Relaxed surfaces of NbRuP (Pnma)

Miller indices refer to the conventional cell with roughly a = 6.3 Å, b = 3.7 Å, c = 7.1 Å. A slab's termination, or an adsorbate's site, needn't be the most stable one. Unless it was free, the lattice is the bulk crystal's, which may come from another functional.

A (112) slab (20 Nb, 20 P and 20 Ru atoms), relaxed in r2SCAN+rVV10:
60
Lattice="7.336 0 0 -3.5823 9.5997 0 0 0 25.6081" pbc="T T F"
P -0.906 4.583 7.391
P 2.049 2.215 7.537
Ru 0.498 6.514 7.607
Nb 4.079 3.901 7.944
Ru 1.422 0.063 8.025
Ru 4.122 1.199 8.125
Nb 2.439 8.593 8.087
Nb -0.605 2.078 8.29
P 2.761 6.088 8.425
Nb -2.09 6.684 8.449
P -0.113 8.555 8.38
Ru 1.355 4.167 8.538
Ru -1.124 4.399 9.797
P 0.136 0.068 9.895
P 4.75 2.516 9.932
Nb 2.201 1.768 10.154
Nb 0.722 6.557 10.171
Ru 3.433 7.431 10.401
Ru -1.378 8.568 10.411
Nb 3.42 4.633 10.634
Nb 1.332 9.448 10.565
P 0.915 3.94 10.893
Ru -0.525 2.027 11.02
P -1.814 6.321 11.025
Ru 4.272 2.233 12.154
P 2.865 0.351 12.265
P 2.029 7.551 12.286
Nb -3.24 9.26 12.527
Nb -1.202 4.329 12.635
Ru 1.548 5.303 12.726
Ru 4.083 6.431 12.882
Nb -0.503 7.405 12.973
Nb 1.535 2.474 13.081
P 6.347 1.784 13.343
P 3.601 4.183 13.323
Ru 1.358 9.502 13.454
Ru 2.402 0.108 14.588
P 0.109 5.414 14.583
P -2.62 7.795 14.715
Nb 4.299 2.286 15.043
Nb 2.211 7.102 14.974
Ru -0.328 3.167 15.197
Ru 2.197 4.303 15.207
Nb 4.908 5.177 15.437
Nb 7.012 0.367 15.454
P 1.741 2.067 15.713
P 0.88 9.218 15.676
Ru -0.581 7.335 15.811
Ru 4.276 7.567 17.07
P 5.743 3.179 17.228
Nb 0.384 5.05 17.159
P 2.869 5.647 17.183
Nb 2.482 0.057 17.318
Ru 5.091 0.936 17.483
Nb 3.192 3.141 17.521
Ru 0.454 2.071 17.583
Nb 1.552 7.834 17.664
Ru 5.133 5.22 18.001
P 3.582 9.52 18.071
P -0.799 7.152 18.217

A (210) slab (20 Nb, 20 P and 20 Ru atoms), relaxed in r2SCAN+rVV10:
60
Lattice="7.1534 0 0 0 9.7531 0 0 0 25.8055" pbc="T T F"
P 0.873 0.306 7.41
P 2.704 5.183 7.41
Nb 2.305 2.671 7.801
Nb 1.272 7.548 7.801
Ru 0.451 4.769 8.048
Ru 3.126 9.645 8.048
Ru 6.779 2.153 8.212
Ru 3.951 7.03 8.212
P 4.52 1.686 8.608
Nb 4.863 4.269 8.629
P 6.21 6.562 8.608
Nb 5.867 9.145 8.629
P 0.847 3.207 9.851
P 2.73 8.083 9.851
Nb 1.247 0.557 10.006
Nb 2.329 5.433 10.006
Ru 3.111 2.688 10.387
Ru 0.465 7.565 10.387
Ru 4.03 0.103 10.583
Ru 6.7 4.979 10.583
Nb 5.889 2.187 10.94
Nb 4.841 7.063 10.94
P 4.465 4.462 11.201
P 6.265 9.339 11.201
P 2.687 1.17 12.214
P 0.889 6.047 12.214
Nb 1.225 3.436 12.416
Nb 2.352 8.312 12.416
Ru 0.45 0.662 12.81
Ru 3.127 5.538 12.81
Ru 4.027 2.932 12.995
Ru 6.703 7.809 12.995
Nb 4.802 0.158 13.39
Nb 5.928 5.035 13.39
P 6.264 2.424 13.591
P 4.466 7.3 13.591
P 2.688 4.008 14.604
P 0.889 8.885 14.604
Nb 2.313 1.407 14.866
Nb 1.264 6.284 14.866
Ru 0.453 3.491 15.222
Ru 3.123 8.368 15.222
Ru 6.688 0.905 15.419
Ru 4.042 5.782 15.419
Nb 4.824 3.037 15.8
Nb 5.906 7.914 15.8
P 4.423 0.387 15.954
P 6.307 5.263 15.954
P 0.943 1.908 17.198
Nb 2.29 4.202 17.176
P 2.634 6.784 17.198
Nb 1.287 9.078 17.176
Ru 3.202 1.44 17.593
Ru 0.374 6.317 17.593
Ru 6.702 3.702 17.757
Ru 4.028 8.578 17.757
Nb 5.881 0.922 18.004
Nb 4.849 5.799 18.004
P 4.45 3.288 18.395
P 6.28 8.164 18.395

A (101) slab (12 Nb, 12 P and 12 Ru atoms), relaxed in r2SCAN+rVV10:
36
Lattice="3.7106 0 0 0 9.5509 0 0 0 27.62" pbc="T T F"
P 0.928 7.14 7.334
Nb 2.783 9.101 7.626
Nb 0.928 4.539 7.82
Ru 2.783 2.518 8.143
P 0.928 1.156 8.286
Ru 2.783 6.546 8.698
Ru 0.928 8.408 9.475
P 2.783 4.345 9.626
Ru 0.928 2.949 10.066
Nb 2.783 0.828 10.452
Nb 0.928 5.813 10.746
P 2.783 7.762 10.772
P 0.928 1.783 12.118
Nb 2.783 3.751 12.155
Nb 0.928 8.737 12.367
Ru 2.783 6.607 12.83
P 0.928 5.236 13.311
Ru 2.783 1.154 13.405
Ru 0.928 3.039 14.215
P 2.783 8.508 14.309
Ru 0.928 7.137 14.79
Nb 2.783 5.007 15.253
Nb 0.928 0.442 15.465
P 2.783 2.41 15.502
P 0.928 5.982 16.848
Nb 2.783 7.931 16.874
Nb 0.928 3.365 17.168
Ru 2.783 1.245 17.554
P 0.928 9.399 17.994
Ru 2.783 5.336 18.145
Ru 0.928 7.199 18.922
P 2.783 3.037 19.334
Ru 0.928 1.675 19.477
Nb 2.783 9.205 19.8
Nb 0.928 4.643 19.994
P 2.783 6.604 20.286

A (211) slab (20 Nb, 20 P and 20 Ru atoms), relaxed in r2SCAN+rVV10:
60
Lattice="8.0585 0 0 -3.4172 9.1349 0 0 0 25.7233" pbc="T T F"
Ru 6.57 0.744 7.61
P 1.236 5.284 7.919
P 5.329 5.26 8.135
Ru -0.754 6.433 8.231
Nb 4.692 7.9 8.242
Ru 2.481 0.037 8.415
P 4.427 1.32 8.358
P 0.559 1.368 8.428
Nb 2.395 3.021 8.411
Nb -0.65 3.638 8.521
Nb 1.605 7.897 8.697
Ru 3.245 5.533 9.143
Ru 4.916 3.321 9.556
Nb 6.398 0.943 10.249
P -0.523 7.6 10.207
Nb 0.665 5.256 10.492
P 3.528 7.492 10.456
Ru -2.523 8.75 10.542
Ru 0.836 2.355 10.623
Nb 5.696 5.848 10.646
Nb 3.413 1.065 10.811
P 2.831 3.63 10.823
P -1.198 3.489 10.99
Ru 1.475 7.828 11.491
Ru 3.154 5.654 11.903
P 1.245 0.91 12.492
Nb 4.729 3.262 12.507
P 5.237 0.709 12.67
Ru 7.23 1.998 12.817
Nb -1.06 7.648 12.794
Ru -0.88 4.762 12.906
Nb 3.993 8.246 12.93
P 1.113 6.05 13.054
Nb 1.621 3.497 13.216
P 5.105 5.849 13.231
Ru 3.195 1.105 13.82
Ru 1.457 8.066 14.232
P -0.511 3.271 14.733
P 3.519 3.13 14.9
Nb 2.937 5.694 14.912
Nb 0.654 0.911 15.077
Ru 5.514 4.405 15.1
Nb 5.684 1.503 15.231
Ru -2.603 7.144 15.181
P -0.596 8.403 15.268
Nb -0.048 5.817 15.474
P 3.456 8.294 15.517
Ru 1.434 3.439 16.168
Ru 3.105 1.226 16.58
Nb 1.328 7.998 17.026
Nb -1.059 3.122 17.202
Nb 3.955 3.738 17.313
P 5.791 5.391 17.296
Ru 3.869 6.722 17.309
P 1.923 5.439 17.365
Ru 7.104 0.327 17.492
Nb -1.76 7.994 17.482
P 1.021 1.499 17.588
P 5.114 1.475 17.804
Ru -0.22 6.016 18.114

A (212) slab (24 Nb, 24 P and 24 Ru atoms), relaxed in r2SCAN+rVV10:
72
Lattice="9.5509 0 0 4.1932 8.8057 0 0 0 26.6107" pbc="T T F"
P 12.704 7.838 7.411
Nb 0.563 1.169 7.736
Ru 7.325 0.906 8.028
Ru 5.354 7.511 8.149
P 2.444 3.09 8.176
Nb 3.424 5.401 8.203
P 5.964 5.242 8.261
Ru 3.071 0.778 8.544
Ru 10.855 7.094 8.703
Nb 4.996 2.863 8.754
P 5.298 0.213 9.022
P 8.449 2.436 9.294
Nb 7.96 6.962 9.325
Nb 10.066 4.607 9.472
Ru 7.204 4.208 9.966
Ru 1.105 1.87 10.085
Nb 12.898 8.537 10.055
P 5.964 8.392 10.203
P 11.971 6.075 10.448
Ru 3.012 3.774 10.504
Ru 6.601 1.521 10.594
Nb 5 5.938 10.588
Nb 3.749 1.118 11.164
P 5.234 3.319 11.281
P 8.517 5.483 11.407
Nb 9.97 7.694 11.372
Nb 8.747 2.809 11.974
Ru 7.123 7.293 11.969
Ru 10.691 4.964 12.132
P 1.804 2.705 12.271
P 7.756 0.422 12.376
Ru 12.588 6.959 12.491
Nb 0.817 0.288 12.557
Ru 6.613 4.65 12.611
Nb 3.748 4.324 13.228
P 5.249 6.475 13.229
Nb 5.802 1.93 13.383
P 8.495 8.585 13.382
Ru 2.937 1.604 14
Nb 8.734 5.967 14.054
Ru 10.707 8.101 14.12
P 11.346 5.833 14.234
P 7.747 3.549 14.34
Ru 8.411 1.29 14.479
Nb 10.355 3.445 14.637
Ru 6.621 7.767 14.642
P 1.033 0.771 15.203
Nb 3.774 7.366 15.238
P 4.317 2.936 15.33
Nb 5.802 5.136 15.447
Nb 4.551 0.317 16.023
Ru 2.95 4.734 16.017
Ru 6.539 2.481 16.106
P 7.13 0.179 16.163
P 7.78 6.668 16.407
Ru 8.445 4.385 16.526
Ru 2.347 2.047 16.645
Nb 10.397 6.523 16.555
Nb 9.036 1.647 17.139
P 10.652 3.818 17.317
Nb 5.784 8.098 17.286
P 4.253 6.042 17.588
Nb 4.555 3.392 17.857
Ru 12.44 7.966 17.907
Ru 6.48 5.477 18.067
P 3.587 1.012 18.349
Nb 6.127 0.854 18.407
P 7.107 3.165 18.434
Ru 8.39 7.549 18.461
Ru 11.777 5.348 18.583
Nb 8.988 5.086 18.874
P 10.591 7.223 19.2

A (311) slab (24 Nb, 24 P and 24 Ru atoms), relaxed in r2SCAN+rVV10:
72
Lattice="8.0585 0 0 2.9327 11.7343 0 0 0 25.4584" pbc="T T F"
Nb 7.092 10.484 7.75
Ru 4.673 1.617 8.011
P 5.052 8.932 8.022
P 9.227 9.104 8.013
Nb 4.843 6.434 8.231
Ru 7.216 7.83 8.167
P 5.301 3.82 8.501
P 1.142 3.888 8.456
Ru 7.188 5.121 8.534
Nb 9.607 6.587 8.708
Ru 9.437 11.39 8.785
Nb 2.391 1.774 9.268
Nb 7.294 2.299 9.283
Ru 3.235 4.446 9.478
Nb 3.035 9.126 9.711
Ru 5.439 10.63 9.726
P 0.498 0.087 9.812
P 4.533 0.233 9.806
P 7.567 6.721 10.224
Ru 5.577 7.913 10.315
P 3.544 6.662 10.394
Nb 8.013 9.426 10.39
Ru 4.848 2.446 10.551
Nb 5.729 5.056 10.91
Nb 8.736 4.475 10.95
Ru 9.556 7.208 11.396
Nb 6.469 0.138 11.545
Ru 0.847 1.669 11.629
P 2.811 2.95 11.596
P 6.846 2.843 11.78
P 5.874 9.537 11.978
Ru 3.831 10.668 12.027
Nb 3.391 0.396 12.056
Ru 3.173 5.176 12.166
P 9.878 9.402 12.17
Nb 7.014 7.25 12.733
Nb 3.977 7.897 12.725
P 9.172 5.745 13.289
Ru 7.818 9.971 13.292
Nb 4.667 3.017 13.402
Ru 7.16 4.479 13.432
P 5.117 5.61 13.481
P 1.213 0.57 13.679
Ru 7.212 1.744 13.829
P 5.248 0.463 13.863
Nb 1.59 3.275 13.913
Ru 9.494 7.939 14.063
Nb 5.262 10.091 14.549
Nb 10.313 10.672 14.508
Ru 3.211 0.967 14.907
Nb 2.978 5.721 15.068
Ru 5.414 7.235 15.144
P 7.447 8.485 15.065
P 3.424 8.426 15.235
P 7.56 3.326 15.646
P 3.525 3.179 15.652
Ru 5.552 4.517 15.733
Nb 7.956 6.021 15.747
Ru 7.757 10.701 15.981
Nb 0.764 1.114 16.176
Nb 5.667 1.639 16.19
Ru 1.555 3.757 16.673
Nb 9.443 8.56 16.75
Ru 3.803 10.026 16.925
P 5.69 11.328 16.957
P 9.849 11.259 17.002
Nb 6.148 8.713 17.227
Ru 3.776 7.317 17.291
Ru 3.385 1.796 17.447
P 1.764 6.043 17.445
P 5.939 6.215 17.436
Nb 3.899 4.663 17.709

A (013) slab (24 Nb, 24 P and 24 Ru atoms), relaxed in r2SCAN+rVV10:
72
Lattice="6.3284 0 0 0 13.2321 0 0 0 25.7478" pbc="T T F"
P 1.435 1.4 7.546
P 1.729 8.017 7.546
Nb 2.957 5.679 7.636
Nb 0.207 12.295 7.636
Ru 1.007 3.823 7.879
Ru 2.157 10.439 7.879
Ru 5.406 1.739 8.038
P 4.912 4.072 7.991
Ru 4.087 8.355 8.038
P 4.58 10.688 7.991
Nb 6.161 6.389 8.363
Nb 3.331 13.005 8.363
Nb 3 2.671 9.264
Nb 0.164 9.287 9.264
P 1.654 5.043 9.712
P 1.51 11.659 9.712
Ru 0.889 0.67 9.751
Ru 2.275 7.286 9.751
Ru 4.088 5.232 10.023
Ru 5.405 11.848 10.023
P 4.864 0.903 10.097
P 4.629 7.519 10.097
Nb 6.153 3.257 10.318
Nb 3.34 9.873 10.318
Nb 0.12 6.16 11.403
Nb 3.044 12.776 11.403
P 1.711 1.864 11.624
P 1.453 8.481 11.624
Ru 2.236 4.131 11.72
Ru 0.928 10.748 11.72
Ru 4.079 2.088 11.967
Ru 5.414 8.704 11.967
P 4.614 4.379 12.151
P 4.879 10.995 12.151
Nb 6.178 0.116 12.346
Nb 3.314 6.732 12.346
Nb 0.15 3.006 13.402
Nb 3.014 9.622 13.402
P 1.45 5.359 13.597
P 1.715 11.975 13.597
Ru 2.25 1.034 13.781
Ru 0.914 7.65 13.781
Ru 5.4 5.606 14.028
Ru 4.092 12.222 14.028
P 4.617 1.257 14.124
P 4.875 7.873 14.124
Nb 3.284 3.578 14.345
Nb 6.208 10.194 14.345
Nb 2.988 6.481 15.43
Nb 0.176 13.097 15.43
P 1.465 2.219 15.651
Ru 0.924 4.506 15.725
P 1.699 8.835 15.651
Ru 2.24 11.122 15.725
Ru 5.439 2.452 15.997
P 4.818 4.695 16.035
Ru 4.054 9.068 15.997
P 4.674 11.311 16.035
Nb 3.328 0.451 16.484
Nb 6.164 7.067 16.484
Nb 2.997 3.349 17.385
Nb 0.167 9.965 17.385
Ru 0.923 1.383 17.71
Ru 2.241 7.999 17.71
P 1.748 5.665 17.756
P 1.416 12.281 17.756
Ru 4.171 5.915 17.869
Ru 5.321 12.531 17.869
Nb 6.121 4.059 18.112
Nb 3.371 10.675 18.112
P 4.893 1.721 18.201
P 4.599 8.337 18.201

A (113) slab (24 Nb, 24 P and 24 Ru atoms), relaxed in r2SCAN+rVV10 with the first 28 atoms held:
72
Lattice="7.336 0 0 -1.7054 11.9744 0 0 0 26.1566" pbc="T T F"
Ru 6.805 2.57 11.118
Nb 0.687 7.115 11.214
Nb 3.416 5.166 11.276
P 0.873 4.433 11.397
Ru 3.432 8.017 11.52
P 3.905 10.318 11.472
Ru 5.952 9.091 11.835
P 5.479 6.79 11.882
P 2.881 0.701 11.958
Nb 1.362 9.993 12.14
Nb -1.368 11.943 12.078
Ru 4.285 2.564 12.237
Ru 4.928 0.003 13.03
Nb 6.146 4.548 13.127
Nb 1.539 2.599 13.189
P 6.332 1.866 13.309
Ru 1.556 5.45 13.432
P 2.028 7.751 13.385
Ru 4.075 6.524 13.747
P 3.603 4.223 13.795
P -0.702 10.109 13.87
Nb 4.091 9.376 13.991
Nb -0.515 7.426 14.053
Ru 0.703 11.971 14.149
Ru 1.346 9.41 14.942
Nb 4.269 1.981 15.039
Nb 6.998 0.032 15.101
P 2.75 11.273 15.221
Nb 6.062 0.195 7.649
P 4.663 9.629 7.599
P 2.059 3.44 7.713
Nb -0.217 10.228 7.695
Ru 1.457 1.21 7.779
P 1.768 11.921 7.847
Ru 4.17 2.266 8.07
P 6.497 5.87 8.113
Nb 6.752 3.185 8.408
Nb 4.05 5.014 8.471
Ru 0.634 7.813 8.507
Ru 1.343 5.192 9.114
Nb 2.633 9.751 9.163
Nb 5.202 7.777 9.329
P 2.732 7.093 9.381
P 0.145 0.924 9.596
Ru 5.365 10.604 9.671
Ru 0.523 11.667 9.886
P 4.758 3.25 10.096
P 0.064 9.366 10.067
Nb 4.899 0.528 10.178
Nb 2.211 2.526 10.178
Ru 6.189 5.138 10.347
P 0.087 5.156 15.226
Ru -0.34 2.854 15.404
Ru 2.188 3.977 15.648
P 1.724 1.665 15.678
P 4.824 7.548 15.73
Nb 4.906 4.792 16.009
Nb 2.126 6.753 15.967
Ru -1.131 9.427 16.113
Ru -0.516 6.761 16.79
Nb 3.406 9.416 16.927
Nb 0.77 11.397 16.888
Ru 5.065 0.237 17.229
P 0.901 8.734 17.175
P 5.711 2.497 17.417
Ru 0.435 1.303 17.514
Nb 3.18 2.46 17.626
P 5.4 11.07 17.553
Nb 0.302 4.317 17.652
Ru 4.005 6.925 17.718
P 2.699 4.983 17.917
Ru 5.113 4.529 18.403

A (301) slab (24 Nb, 24 P and 24 Ru atoms), relaxed in r2SCAN+rVV10:
72
Lattice="3.7106 0 0 0 22.3737 0 0 0 26.9323" pbc="T T F"
Ru 0.928 1.642 7.472
P 2.783 2.918 7.636
Ru 2.783 5.232 7.869
Nb 2.783 7.984 7.928
P 2.783 12.66 8.221
Nb 0.928 19.476 8.355
P 0.928 22.108 8.727
Ru 0.928 6.732 9.101
P 0.928 9.263 9.102
Nb 2.783 14.986 9.054
Nb 0.928 3.834 9.295
Ru 2.783 10.547 9.424
Ru 0.928 16.839 9.436
P 2.783 18.21 9.361
Ru 2.783 20.916 9.548
Nb 2.783 1.359 9.709
Nb 0.928 12.579 9.936
P 2.783 5.539 10.161
P 0.928 14.954 10.847
Nb 2.783 8.046 10.897
Nb 0.928 19.23 11.145
Ru 0.928 22.184 11.196
P 0.928 2.181 11.37
Ru 0.928 10.123 11.388
Ru 2.783 3.627 11.532
P 2.783 11.55 11.61
Nb 2.783 16.801 11.618
Ru 2.783 13.925 11.747
Nb 0.928 5.734 11.954
P 2.783 21.027 12.019
P 0.928 8.21 12.786
Nb 2.783 1.13 13
Ru 0.928 15.294 13.22
Nb 0.928 12.4 13.27
P 0.928 17.668 13.276
Ru 2.783 19.111 13.395
Ru 0.928 3.263 13.537
P 2.783 4.706 13.656
Ru 2.783 7.08 13.713
Nb 2.783 9.974 13.662
Nb 0.928 21.244 13.933
P 2.783 14.164 14.147
P 0.928 1.347 14.913
Nb 2.783 16.64 14.978
Ru 0.928 8.449 15.185
Nb 0.928 5.572 15.315
P 0.928 10.824 15.322
Ru 0.928 18.747 15.401
Ru 2.783 12.251 15.544
P 2.783 20.193 15.562
Ru 2.783 0.19 15.737
Nb 2.783 3.144 15.787
Nb 0.928 14.328 16.035
P 2.783 7.419 16.086
P 0.928 16.835 16.772
Nb 2.783 9.795 16.997
Nb 0.928 21.014 17.223
Ru 0.928 1.458 17.384
Ru 2.783 5.535 17.496
Ru 0.928 11.827 17.508
P 0.928 4.163 17.572
Nb 2.783 18.54 17.638
P 2.783 13.111 17.83
Ru 2.783 15.642 17.832
Nb 0.928 7.388 17.879
P 2.783 0.266 18.205
Nb 2.783 2.898 18.578
P 0.928 9.714 18.711
Nb 0.928 14.39 19.005
Ru 0.928 17.142 19.064
P 0.928 19.456 19.297
Ru 2.783 20.732 19.461

A (201) slab (16 Nb, 16 P and 16 Ru atoms), relaxed in r2SCAN+rVV10:
48
Lattice="3.7106 0 0 0 15.6439 0 0 0 25.865" pbc="T T F"
P 2.783 5.335 7.548
Nb 2.783 0.662 7.837
Nb 2.783 7.743 8.07
P 2.783 11.224 8.14
Ru 2.783 13.597 8.129
Ru 0.928 9.643 8.307
P 0.928 2.074 8.871
Ru 2.783 3.404 9.006
Ru 0.928 15.231 9.159
Nb 0.928 5.495 9.26
Nb 0.928 12.321 9.614
P 0.928 7.99 9.864
P 2.783 14.151 10.348
Nb 2.783 9.897 10.405
Nb 2.783 1.108 10.778
Ru 2.783 7.055 10.886
Ru 0.928 3.232 11.008
P 2.783 4.68 11.051
Ru 2.783 12.384 11.909
P 0.928 10.97 11.956
Nb 0.928 14.584 12.077
Ru 0.928 8.612 12.188
P 0.928 1.502 12.632
Nb 0.928 5.735 12.585
P 2.783 7.6 13.233
Nb 2.783 3.367 13.28
Ru 2.783 0.49 13.677
Nb 2.783 10.162 13.788
P 2.783 13.776 13.909
Ru 0.928 12.362 13.956
P 0.928 4.421 14.814
Ru 2.783 5.87 14.857
Ru 0.928 2.047 14.979
Nb 0.928 7.994 15.087
P 0.928 10.595 15.517
Nb 0.928 14.849 15.46
P 2.783 1.112 16.001
Nb 2.783 12.425 16.251
Nb 2.783 3.607 16.605
Ru 2.783 9.515 16.706
Ru 0.928 5.698 16.859
P 2.783 7.028 16.994
Ru 2.783 15.103 17.558
Ru 0.928 11.149 17.736
P 0.928 13.522 17.725
Nb 0.928 1.359 17.795
Nb 0.928 8.44 18.028
P 0.928 3.767 18.317

A (111) slab (16 Nb, 16 P and 16 Ru atoms), relaxed in r2SCAN+rVV10:
48
Lattice="7.336 0 0 1.8769 7.8369 0 0 0 26.1525" pbc="T T F"
P 6.169 1.486 7.652
P 7.476 5.437 7.738
Nb 2.116 7.254 7.755
Ru 6.683 7.538 8.286
Nb 4.846 5.33 8.539
Ru 2.248 4.586 8.584
Ru 6.936 3.421 8.764
Ru 2.347 0.235 9.091
Nb 4.19 2.364 9.119
P 1.688 2.465 9.519
P 2.866 6.338 9.932
Nb 6.966 0.758 10.028
Nb 7.664 5.787 10.34
P 4.474 0.187 10.511
P 5.622 4.006 10.579
Ru 4.918 6.262 11.074
Nb 3.042 4.037 11.291
Ru 7.692 3.188 11.43
Nb 2.403 1.143 11.812
Ru 5.162 2.067 11.758
Ru 2.399 6.809 12.139
P 7.227 1.211 12.672
P 8.339 5.017 12.789
Nb 6.996 7.281 12.957
Nb 5.8 4.47 13.195
P 4.456 6.735 13.364
P 3.691 2.703 13.48
Ru 3.061 4.943 14.013
Nb 1.179 2.771 14.341
Ru 5.756 1.848 14.394
Ru 3.227 0.726 14.722
Nb 2.417 7.715 14.861
Ru 7.877 5.489 15.079
P 6.444 3.728 15.642
P 7.173 7.745 15.574
Nb 5.131 5.965 15.813
Nb 3.952 3.157 16.124
P 2.593 5.414 16.221
P 1.894 1.449 16.633
Nb 6.728 1.551 17.034
Ru 1.235 3.68 17.062
Ru 3.982 0.494 17.389
Nb 7.949 6.421 17.613
Ru 3.211 7.166 17.568
Ru 6.112 4.213 17.866
Nb 3.343 4.498 18.398
P 5.319 6.315 18.414
P 4.749 2.428 18.501

A (310) slab (24 Nb, 24 P and 24 Ru atoms), relaxed in r2SCAN+rVV10:
72
Lattice="7.1534 0 0 0 12.805 0 0 0 26.4348" pbc="T T F"
P 0.827 9.286 7.556
Nb 2.324 11.495 7.788
Ru 6.925 11.265 8.164
Ru 3.119 9.205 8.362
P 2.712 4.743 8.549
Nb 1.316 7.045 8.529
P 4.679 11.056 8.68
Ru 3.964 6.682 9.028
Nb 5.877 8.769 9.036
P 0.825 0.205 9.315
Ru 0.466 4.47 9.288
Nb 2.299 2.407 9.402
P 6.229 6.307 9.515
Ru 6.708 2.03 9.926
Nb 4.844 4.121 9.965
Ru 3.13 12.473 9.961
Nb 1.227 10.267 10.169
P 4.482 1.568 10.395
P 2.736 8.045 10.454
Ru 4.033 9.956 10.789
Nb 5.933 12.13 10.76
Nb 2.34 5.47 11.095
Ru 0.49 7.63 11.074
P 0.851 3.248 11.381
P 6.26 9.531 11.499
Nb 4.843 7.238 11.7
Ru 6.713 5.139 11.751
Nb 1.225 0.658 11.898
Ru 3.092 2.853 11.964
P 2.684 11.27 12.177
P 4.478 4.748 12.457
Ru 3.997 0.326 12.586
Nb 5.887 2.422 12.567
Nb 2.352 8.754 12.916
Ru 0.447 10.887 12.862
P 0.905 6.496 13.136
P 6.249 12.76 13.299
Nb 4.801 10.503 13.519
Ru 6.706 8.369 13.572
Ru 3.156 6.126 13.849
Nb 1.267 4.03 13.868
P 2.676 1.704 13.978
P 4.469 7.987 14.257
Ru 4.061 3.598 14.47
Nb 5.928 5.794 14.537
Ru 0.44 1.312 14.684
Nb 2.311 12.018 14.735
P 0.894 9.726 14.936
P 6.302 3.204 15.054
Nb 4.813 0.981 15.34
Ru 6.663 11.627 15.361
Ru 3.12 9.301 15.646
Nb 1.22 7.126 15.674
P 2.671 4.884 16.039
P 4.417 11.212 15.981
Nb 5.926 8.99 16.266
Nb 2.31 2.331 16.47
Ru 0.446 4.422 16.509
Ru 4.023 6.784 16.473
P 0.925 0.144 16.92
Nb 4.855 4.045 17.033
Ru 6.688 1.982 17.147
P 6.329 6.246 17.12
Nb 1.277 10.488 17.399
Ru 3.19 12.575 17.407
P 2.474 8.2 17.755
P 4.441 1.709 17.885
Nb 5.837 12.212 17.906
Ru 4.034 10.052 18.073
Ru 0.229 7.992 18.271
Nb 4.829 7.762 18.647
P 6.326 9.971 18.879
